Relaxed structures: WV3SeTe7

One point defect at a time was put into WV3SeTe7: Te vacancy (site 5 of 7); O interstitial. The perfect cell has 36 atoms. Its lattice was held, and the atoms relaxed.

WV3SeTe7 (Cm), spin-polarized, relaxed in r2SCAN+rVV10:
{"group": "Cm", "cell": {"a": 6.174, "b": 3.564, "c": 27.602, "beta": 94.28}, "sites": [["Se", "2a", 0.4355, 0, 0.3069], ["Te", "2a", 0.1406, 0, 0.4228], ["Te", "2a", 0.1455, 0.5, 0.9353], ["Te", "2a", 0.1828, 0, 0.5494], ["Te", "2a", 0.1877, 0.5, 0.0619], ["Te", "2a", 0.3922, 0.5, 0.6763], ["Te", "2a", 0.3962, 0, 0.189], ["Te", "2a", 0.4355, 0.5, 0.8062], ["V", "2a", 0.2513, 0.5, 0.2544], ["V", "2a", 0.4951, 0, 0.4862], ["V", "2a", 0.5, 0.5, 0.9987], ["W", "2a", 0.2472, 0, 0.7413]]}

WV3SeTe7 (started in Cm), spin-polarized, relaxed in rVV10 (doubtful: it relaxed to a cell whose proportions differ from the given one's by over 8%):
{"group": "R3m", "cell": {"a": 3.611, "c": 82.523}, "sites": [["Se", "3a", 0, 0, 0.5643], ["Te", "3a", 0, 0, 0.0641], ["Te", "3a", 0, 0, 0.1083], ["Te", "3a", 0, 0, 0.3125], ["Te", "3a", 0, 0, 0.3553], ["Te", "3a", 0, 0, 0.6042], ["Te", "3a", 0, 0, 0.8165], ["Te", "3a", 0, 0, 0.8593], ["V", "3a", 0, 0, 0.0005], ["V", "3a", 0, 0, 0.2487], ["V", "3a", 0, 0, 0.5046], ["W", "3a", 0, 0, 0.7529]]}

A neutral Te vacancy (site 5 of 7) in WV3SeTe7 (Cm), 36-atom cell, spin-polarized, relaxed in r2SCAN+rVV10:
35
Lattice="5.3466 3.0869 0 0 6.1737 0 0 -2.0579 27.5255" pbc="T T T"
Te 1.782 1.018 1.686
Te 0.009 4.121 1.686
Te 3.555 4.121 1.686
Te 0 2.058 5.07
Te 3.564 2.058 5.07
V 1.782 1.443 7.013
V 3.922 3.91 7.014
V 4.989 6.996 7.014
Se 1.782 5.145 7.151
Se 0 2.058 8.623
Se 3.564 2.058 8.623
Te 0.008 -0.005 11.745
Te 1.782 3.097 11.745
Te 3.556 6.169 11.745
V 0 2.058 13.481
V 3.564 2.058 13.481
V 1.782 5.145 13.504
Te 1.782 3.082 15.226
Te 5.343 3.089 15.226
Te 3.568 6.176 15.226
Te 1.782 1.028 18.662
Te 0 4.115 18.662
Te 3.564 4.115 18.662
W 0 -0.001 20.451
W 1.782 3.086 20.451
W 3.565 6.173 20.451
Te 1.782 1.028 22.237
Te 0 4.115 22.237
Te 3.564 4.115 22.237
Te 0.001 2.059 25.729
Te 3.563 2.059 25.729
Te 1.782 5.144 25.729
V 1.782 1.026 27.473
V 5.343 1.031 27.473
V 3.568 4.118 27.473

A neutral Te vacancy (site 5 of 7) in WV3SeTe7 (Cm), 36-atom cell, spin-polarized, relaxed in rVV10 (doubtful: it relaxed to a cell whose proportions differ from the given one's by over 8%):
35
Lattice="5.4162 3.1271 0 0 6.2541 0 0 -2.0847 27.5078" pbc="T T T"
Te 1.805 1.028 1.726
Te 0.012 4.177 1.726
Te 3.598 4.177 1.726
Te 0 2.086 5.038
Te 3.611 2.086 5.038
V 1.805 1.456 6.996
V 3.969 3.964 6.996
V 5.059 7.091 6.996
Se 1.805 5.213 7.118
Se 0 2.086 8.622
Se 3.611 2.086 8.622
Te 0.01 -0.007 11.699
Te 1.805 3.137 11.699
Te 3.601 6.247 11.699
V 0 2.083 13.462
V 3.611 2.083 13.462
V 1.805 5.21 13.488
Te 1.805 3.121 15.23
Te 5.412 3.128 15.23
Te 3.615 6.255 15.23
Te 1.805 1.041 18.623
Te 0 4.169 18.623
Te 3.611 4.169 18.623
W 0 0 20.447
W 1.805 3.126 20.447
W 3.611 6.254 20.447
Te 1.805 1.042 22.268
Te 0 4.169 22.268
Te 3.61 4.169 22.268
Te 0.001 2.086 25.703
Te 3.61 2.086 25.703
Te 1.805 5.211 25.703
V 1.805 1.038 27.471
V 5.412 1.045 27.471
V 3.615 4.172 27.471

A neutral O interstitial in WV3SeTe7 (Cm), 36-atom cell, spin-polarized, relaxed in r2SCAN+rVV10:
37
Lattice="5.3466 3.0869 0 0 6.1737 0 0 -2.0579 27.5255" pbc="T T T"
Te 1.646 0.942 1.779
Te 0.231 4.029 1.778
Te 3.612 4.347 1.776
Te 0.051 2.081 5.237
Te 3.616 2.081 5.213
Te 1.833 5.167 5.237
V 1.839 1.055 7.025
V 0.045 4.142 7.025
V 3.616 4.132 7.025
Se 0.051 2.081 8.466
Se 3.615 2.081 8.471
Se 1.833 5.168 8.466
Te 0.052 0.034 11.646
Te 1.833 3.121 11.646
Te 3.615 6.207 11.645
V 0.05 2.092 13.388
V 3.616 2.092 13.388
V 1.834 5.179 13.389
Te 0.051 0.035 15.127
Te 1.833 3.121 15.127
Te 3.615 6.209 15.128
Te 1.823 1.066 18.597
Te 3.608 4.148 18.598
Te 0.046 4.153 18.596
W 0.045 0.034 20.392
W 1.824 3.122 20.392
W 3.608 6.21 20.381
Te 1.831 1.061 22.174
Te 0.038 4.147 22.175
Te 3.608 4.157 22.173
Te 0.218 1.979 25.649
Te 3.611 2.276 25.649
Te 1.658 5.066 25.648
V 1.936 0.987 27.478
V 3.61 4.26 27.477
O 3.612 6.194 27.492
V 5.286 7.161 27.478

A neutral O interstitial in WV3SeTe7 (Cm), 36-atom cell, spin-polarized, relaxed in rVV10 (doubtful: it relaxed to a cell whose proportions differ from the given one's by over 8%):
37
Lattice="5.4162 3.1271 0 0 6.2541 0 0 -2.0847 27.5078" pbc="T T T"
Te 1.678 0.963 1.785
Te 0.224 4.088 1.785
Te 3.659 4.394 1.786
Te 0.049 2.112 5.192
Te 3.659 2.112 5.165
Te 1.854 5.239 5.192
V 1.86 1.073 7.008
V 0.042 4.201 7.008
V 3.66 4.19 7.007
Se 0.049 2.113 8.468
Se 3.659 2.113 8.471
Se 1.854 5.239 8.468
Te 0.05 0.036 11.619
Te 1.854 3.163 11.619
Te 3.661 6.289 11.618
V 0.049 2.12 13.385
V 3.66 2.119 13.385
V 1.856 5.248 13.386
Te 0.049 0.035 15.145
Te 1.855 3.162 15.145
Te 3.661 6.289 15.146
Te 1.851 1.074 18.563
Te 0.05 4.201 18.563
Te 3.659 4.196 18.564
W 0.048 0.03 20.395
W 1.853 3.156 20.394
W 3.659 6.284 20.382
Te 1.859 1.068 22.209
Te 0.042 4.196 22.209
Te 3.659 4.205 22.209
Te 0.217 2.008 25.621
Te 3.66 2.3 25.618
Te 1.686 5.136 25.619
V 1.956 1.007 27.458
V 3.66 4.304 27.458
O 3.66 6.274 27.468
V 5.364 7.26 27.458
